Relaxed structures from a DFT study of these cases:
- bis(ethylbenzene)molybdenum adsorbed on amorphous TiO2 with 4.1 OH per nm²
- the reaction O-H* + Mo(PhEt)2 → O-Mo(PhEt)(PhEt·H)* (Mo(PhEt)2 = bis(ethylbenzene)molybdenum) on amorphous TiO2 with 4.1 OH per nm²
- the reaction Mo(PhEt)2 → Mo(PhEt)* + PhEt (Mo(PhEt)2 = bis(ethylbenzene)molybdenum) on amorphous TiO2 with 4.1 OH per nm²

They can include metastable forms and reference structures, such as a clean host or a free molecule. Learned potentials proposed many of the starting structures, and made any amorphous part.

A slab (C16H26MoO75Ti36), relaxed in r2SCAN+rVV10 with the first 47 atoms held:
154
Lattice="13 0 0 -6.5 11.2583 0 0 0 35" pbc="T T F"
O 7.145 3.862 6
O -3.152 5.491 6.403
O 4.19 3.112 6.476
O 3.922 0.177 6.751
Ti 8.773 4.061 6.781
O -2.293 8.465 6.923
O 9.6 2.466 7.042
Ti 5.65 3.967 7.07
Ti -2.344 6.75 7.476
Ti 3.905 1.723 7.724
O 5.365 5.664 7.66
Ti -2.189 10.043 7.885
O -0.652 6.258 7.987
Ti 9.406 1.253 8.396
O 8.118 4.448 8.43
O 4.618 8.38 8.356
O 4.009 11.092 8.418
O 5.609 2.754 8.466
O 7.615 0.843 8.588
O 2.293 1.978 8.579
O -0.467 9.516 8.633
O -3.709 9.711 8.83
Ti 5.281 6.845 9.042
O 4.681 0.531 9.054
O -3.212 6.684 9.059
O 7.301 7.459 9.077
O 1.489 4.777 9.332
O 6.505 10.214 9.358
Ti 4.756 9.804 9.48
Ti 6.247 1.338 9.596
Ti 8.244 5.801 9.605
Ti 0.102 5.889 9.558
Ti -5.104 9.102 9.731
O 9.808 2.031 9.946
O 3.756 6.204 9.909
Ti 1.299 1.832 10.098
Ti 0.307 9.35 10.187
O 2.165 9.78 10.227
O -0.526 1.768 10.281
O 6.402 5.481 10.282
O 0.693 7.411 10.531
Ti 2.87 4.807 10.566
O -1.097 5.112 10.661
O 4.293 3.589 10.766
O 5.373 8.192 10.752
O -0.17 11.157 10.923
O 1.778 0.325 10.963
O 6.768 2.568 11.074
Ti 10.982 1.42 11.197
O 8.914 5.047 11.159
O 1.811 3.077 11.347
O -1.374 8.942 11.255
O 4.395 10.715 11.289
Ti 5.814 4.248 11.437
O -4.403 8.793 11.439
Ti -2.446 4.966 11.85
Ti 2.64 10.148 11.953
O 1.956 5.512 12.104
O 8.784 0.721 12.162
O 10.726 3.059 12.151
Ti 1.514 7.304 12.283
Ti 5.053 7.485 12.339
O 3.135 8.099 12.34
O 4.682 5.568 12.383
Ti -2.833 8.61 12.353
O 0.949 9.312 12.464
O -2.431 6.757 12.58
Ti -0.799 10.365 12.567
Ti 2.102 0.054 12.73
Ti 7.427 1.828 12.69
O -2.74 10.618 12.804
O 6.783 6.953 12.989
O 11.899 1.164 13.104
Ti 1.861 3.367 13.207
O 6.354 3.882 13.323
O 6.28 0.732 13.473
O 5.419 8.936 13.481
O 2.093 1.621 13.6
O -5.633 10.304 13.633
O -2.245 4.725 13.826
Ti -1.456 2.99 13.888
O 0.485 6.884 13.875
Ti 5.402 10.774 13.909
O 0.253 3.683 13.956
H 0.258 5.944 13.973
Ti 7.291 8.321 14.005
O 3.461 10.456 14.042
O -3.819 8.134 14.09
O -1.181 9.15 14.07
O 8.385 2.57 14.152
O 3.278 3.963 14.205
Ti 4.783 4.917 14.196
Ti -2.95 6.412 14.445
O 4.351 6.631 14.727
H 7.115 0.33 14.972
O 8.498 5.592 15.039
Ti 7.493 4.118 15.06
H -3.144 9.983 15.234
Ti -0.366 8.191 15.258
O 10.796 2.383 15.398
O 1.403 8.798 15.494
O 7.843 0.301 15.63
H 4.14 1.053 15.622
O -1.663 6.86 15.592
O 5.863 4.569 15.706
O 6.71 8.085 15.71
Ti 2.697 10.012 15.65
O 5.767 11.093 15.666
Ti 9.071 1.843 15.79
H 6.368 10.473 16.104
Ti 5.002 7.547 16.164
C -3.395 10.484 16.158
C 3.584 0.534 16.397
H 2.34 3.376 16.495
O 3.959 8.967 16.505
O 8.192 3.17 16.558
O 9.834 0.318 16.842
H 10.809 0.287 16.823
O -0.757 9.128 16.964
H -4.272 8.697 17.059
C -3.988 9.729 17.214
H 4.684 2.827 17.274
H 5.404 5.607 17.409
C 2.658 3.535 17.525
H 0.043 9.029 17.509
H 2.969 4.577 17.629
O 5.032 6.478 17.628
C 3.415 1.159 17.678
C 3.809 2.592 17.886
Mo -2.064 10.44 17.936
H 6.936 1.779 18.095
H 1.797 3.363 18.175
C -4.211 10.367 18.479
C 2.69 0.449 18.678
H 1.992 10.624 18.69
H 4.094 2.749 18.931
C 1.035 10.352 19.124
C 6.942 1.554 19.165
H 9.113 1.432 19.269
H 1.532 8.26 19.251
H -4.644 9.799 19.293
C 6.602 0.103 19.385
C 0.772 9.012 19.429
H 6.151 2.166 19.603
H 8.457 3.034 19.577
H 2.567 0.905 19.654
C 8.293 1.969 19.746
C -0.469 8.653 19.953
C -1.128 11.004 20
H -0.697 7.613 20.154
C -1.427 9.635 20.232
H 4.764 0.521 20.446
H 8.336 1.774 20.819
H -2.336 9.366 20.753

A slab (C16H26MoO75Ti36), relaxed in r2SCAN+rVV10 with the first 47 atoms held:
154
Lattice="13 0 0 -6.5 11.2583 0 0 0 35" pbc="T T F"
O 7.145 3.862 6
O -3.152 5.491 6.403
O 4.19 3.112 6.476
O 3.922 0.177 6.751
Ti 8.773 4.061 6.781
O -2.293 8.465 6.923
O 9.6 2.466 7.042
Ti 5.65 3.967 7.07
Ti -2.344 6.75 7.476
Ti 3.905 1.723 7.724
O 5.365 5.664 7.66
Ti -2.189 10.043 7.885
O -0.652 6.258 7.987
Ti 9.406 1.253 8.396
O 8.118 4.448 8.43
O 4.618 8.38 8.356
O 4.009 11.092 8.418
O 5.609 2.754 8.466
O 7.615 0.843 8.588
O 2.293 1.978 8.579
O -0.467 9.516 8.633
O -3.709 9.711 8.83
Ti 5.281 6.845 9.042
O 4.681 0.531 9.054
O -3.212 6.684 9.059
O 7.301 7.459 9.077
O 1.489 4.777 9.332
O 6.505 10.214 9.358
Ti 4.756 9.804 9.48
Ti 6.247 1.338 9.596
Ti 8.244 5.801 9.605
Ti 0.102 5.889 9.558
Ti -5.104 9.102 9.731
O 9.808 2.031 9.946
O 3.756 6.204 9.909
Ti 1.299 1.832 10.098
Ti 0.307 9.35 10.187
O 2.165 9.78 10.227
O -0.526 1.768 10.281
O 6.402 5.481 10.282
O 0.693 7.411 10.531
Ti 2.87 4.807 10.566
O -1.097 5.112 10.661
O 4.293 3.589 10.766
O 5.373 8.192 10.752
O -0.17 11.157 10.923
O 1.778 0.325 10.963
O 6.779 2.567 11.08
Ti 10.989 1.422 11.197
O 8.905 5.038 11.154
O -1.395 8.986 11.247
O 1.808 3.081 11.341
O 4.387 10.723 11.274
Ti 5.809 4.258 11.444
O -4.388 8.763 11.435
Ti -2.452 4.954 11.84
Ti 2.664 10.115 11.959
O 10.713 3.056 12.147
O 1.962 5.511 12.104
O 8.768 0.714 12.167
Ti 1.496 7.291 12.308
Ti -2.815 8.576 12.33
O 4.682 5.582 12.369
Ti 5.06 7.501 12.354
O 3.122 8.129 12.368
O 0.932 9.357 12.431
O -2.441 6.763 12.533
Ti -0.757 10.42 12.623
Ti 2.133 0.086 12.728
Ti 7.454 1.829 12.682
O -2.711 10.644 12.701
O 6.788 6.973 12.982
O 11.91 1.178 13.09
Ti 1.875 3.397 13.205
O 6.345 3.9 13.32
O 6.253 0.738 13.485
O 5.451 8.974 13.457
O 2.146 1.649 13.59
O -5.597 10.336 13.631
O -2.218 4.743 13.798
Ti -1.446 3.002 13.879
O 0.493 6.917 13.85
O -1.229 9.129 13.88
Ti 5.406 10.798 13.924
O 0.269 3.677 13.957
H 0.256 5.986 13.99
Ti 7.315 8.35 13.99
O 3.483 10.48 14.033
O 8.386 2.596 14.128
O -3.793 8.173 14.067
O 3.276 4.004 14.212
Ti 4.79 4.947 14.193
Ti -2.925 6.433 14.443
O 4.378 6.676 14.687
H 7.081 0.361 15.024
O 8.516 5.603 15.026
Ti 7.498 4.144 15.053
H -2.952 10.233 15.188
O 10.799 2.408 15.383
Ti -0.466 8.365 15.373
O 1.376 8.873 15.469
O 7.865 0.342 15.604
H 4.266 1.319 15.632
O -1.674 6.861 15.583
O 5.872 4.611 15.697
O 6.734 8.101 15.686
Ti 2.69 10.026 15.652
O 5.799 11.136 15.667
Ti 9.079 1.863 15.79
Ti 5.021 7.573 16.148
H 6.483 10.602 16.096
C -3.268 10.72 16.102
C 3.741 0.747 16.387
O 8.188 3.187 16.545
H 2.306 3.508 16.463
O 3.97 8.982 16.475
O -1.06 9.34 16.643
O 9.833 0.346 16.837
H -4.262 8.921 16.817
H 10.806 0.311 16.852
C -3.967 9.934 17.049
H 4.633 3.071 17.376
H 5.418 5.636 17.414
C 2.552 3.654 17.515
O 5.034 6.506 17.61
C 3.438 1.329 17.651
H 2.796 4.708 17.666
C 3.736 2.772 17.924
H 1.054 10.852 17.937
Mo -2.003 10.552 18.039
H 1.666 3.415 18.107
H 6.741 2.001 18.224
H 0.583 8.463 18.283
C -4.229 10.493 18.328
C 2.645 0.583 18.561
C 0.313 10.54 18.665
H 3.937 2.914 18.989
C 0.285 9.105 19.114
H -4.797 9.939 19.065
C 6.624 1.72 19.273
C 6.163 0.293 19.364
H -1.545 7.835 19.419
H 2.453 1.016 19.538
H 8.733 1.291 19.544
C -1.147 8.841 19.48
H 5.871 2.384 19.701
H 8.28 2.958 19.918
H 0.99 8.9 19.936
C 7.96 1.918 19.993
C -1.858 9.796 20.202
C -1.454 11.163 20.166
H 4.502 0.652 20.728
H -2.783 9.539 20.704
H 7.883 1.655 21.05

A slab (C16H26MoO75Ti36), relaxed in r2SCAN+rVV10 with the first 47 atoms held:
154
Lattice="13 0 0 -6.5 11.2583 0 0 0 35" pbc="T T F"
O 7.145 3.862 6
O -3.152 5.491 6.403
O 4.19 3.112 6.476
O 3.922 0.177 6.751
Ti 8.773 4.061 6.781
O -2.293 8.465 6.923
O 9.6 2.466 7.042
Ti 5.65 3.967 7.07
Ti -2.344 6.75 7.476
Ti 3.905 1.723 7.724
O 5.365 5.664 7.66
Ti -2.189 10.043 7.885
O -0.652 6.258 7.987
Ti 9.406 1.253 8.396
O 8.118 4.448 8.43
O 4.618 8.38 8.356
O 4.009 11.092 8.418
O 5.609 2.754 8.466
O 7.615 0.843 8.588
O 2.293 1.978 8.579
O -0.467 9.516 8.633
O -3.709 9.711 8.83
Ti 5.281 6.845 9.042
O 4.681 0.531 9.054
O -3.212 6.684 9.059
O 7.301 7.459 9.077
O 1.489 4.777 9.332
O 6.505 10.214 9.358
Ti 4.756 9.804 9.48
Ti 6.247 1.338 9.596
Ti 8.244 5.801 9.605
Ti 0.102 5.889 9.558
Ti -5.104 9.102 9.731
O 9.808 2.031 9.946
O 3.756 6.204 9.909
Ti 1.299 1.832 10.098
Ti 0.307 9.35 10.187
O 2.165 9.78 10.227
O -0.526 1.768 10.281
O 6.402 5.481 10.282
O 0.693 7.411 10.531
Ti 2.87 4.807 10.566
O -1.097 5.112 10.661
O 4.293 3.589 10.766
O 5.373 8.192 10.752
O -0.17 11.157 10.923
O 1.778 0.325 10.963
O 6.774 2.571 11.083
Ti 10.985 1.42 11.194
O 8.897 5.035 11.156
O 1.815 3.079 11.331
O -1.384 8.968 11.264
O 4.406 10.735 11.275
Ti 5.808 4.255 11.443
O -4.39 8.792 11.441
Ti -2.457 4.96 11.834
Ti 2.658 10.121 11.955
O 10.692 3.064 12.149
O 1.972 5.484 12.116
O 8.788 0.734 12.16
Ti 1.538 7.314 12.258
Ti -2.824 8.612 12.338
O 4.702 5.597 12.387
Ti 5.075 7.513 12.356
O 3.163 8.125 12.366
O 0.932 9.325 12.438
O -2.48 6.774 12.535
Ti -0.742 10.423 12.612
Ti 2.156 0.098 12.729
Ti 7.484 1.85 12.682
O -2.678 10.642 12.759
O 6.805 7.001 13.023
O 11.919 1.202 13.101
Ti 1.867 3.427 13.189
O 6.338 3.906 13.338
O 6.33 0.713 13.487
O 5.448 8.991 13.473
O 2.141 1.668 13.574
O -5.591 10.358 13.631
O -2.242 4.76 13.799
O 0.512 6.861 13.846
Ti -1.463 3.016 13.87
O 0.245 3.717 13.918
H 0.319 5.912 13.948
Ti 5.439 10.817 13.906
Ti 7.313 8.38 14.027
O -1.184 9.076 13.959
O 3.487 10.522 14.042
O -3.796 8.192 14.093
O 8.397 2.612 14.157
O 3.252 4.03 14.231
Ti 4.77 4.955 14.204
Ti -2.981 6.44 14.41
O 4.362 6.689 14.716
H 7.135 0.399 15.021
Ti 7.465 4.162 15.049
O 8.485 5.638 15.021
Ti -0.293 8.18 15.199
O 10.816 2.46 15.418
O 1.345 9.004 15.377
O -1.679 6.817 15.589
Ti 2.732 10.119 15.643
O 7.861 0.391 15.677
O 5.863 4.644 15.711
O 6.708 8.173 15.735
O 5.773 11.107 15.68
Ti 9.085 1.923 15.812
H 1.251 6.768 16.041
H 6.262 10.39 16.112
H 0.037 4.525 16.151
Ti 4.999 7.587 16.165
O 3.914 8.986 16.486
O 8.198 3.255 16.562
O 9.871 0.395 16.841
H 10.846 0.37 16.81
O -0.864 8.823 16.945
C 0.42 5.005 17.043
C 0.838 6.376 16.971
H 9.352 5.155 17.379
H -4.086 7.631 17.445
H -0.248 9.389 17.419
H 5.322 5.65 17.487
O 5.009 6.553 17.649
Mo -1.181 6.824 17.749
H 0.671 3.138 18.06
H 10.928 3.284 18.062
C 0.865 4.203 18.102
C -3.113 5.776 18.087
C -3.373 7.191 18.131
C 1.247 6.941 18.223
H 1.57 7.98 18.228
C -2.258 5.163 19.034
H -2.824 9.058 19.041
C 10.85 3.67 19.083
C -2.684 7.984 19.06
C 1.563 4.744 19.182
H 8.716 3.312 19.251
C 1.735 6.119 19.272
H -1.233 3.387 19.603
H 9.719 1.964 19.797
C 9.635 3.052 19.779
C -1.432 6.004 19.812
C -1.637 7.43 19.838
H 1.948 4.089 19.953
H 3.294 7.344 19.987
H -0.656 5.562 20.425
C 2.445 6.794 20.41
H -1.045 8.053 20.494
H 9.551 3.408 20.807
H 1.778 7.563 20.822
H 3.656 5.155 21.15
C 2.937 5.885 21.525
H 2.115 5.338 21.992
H 3.432 6.469 22.3
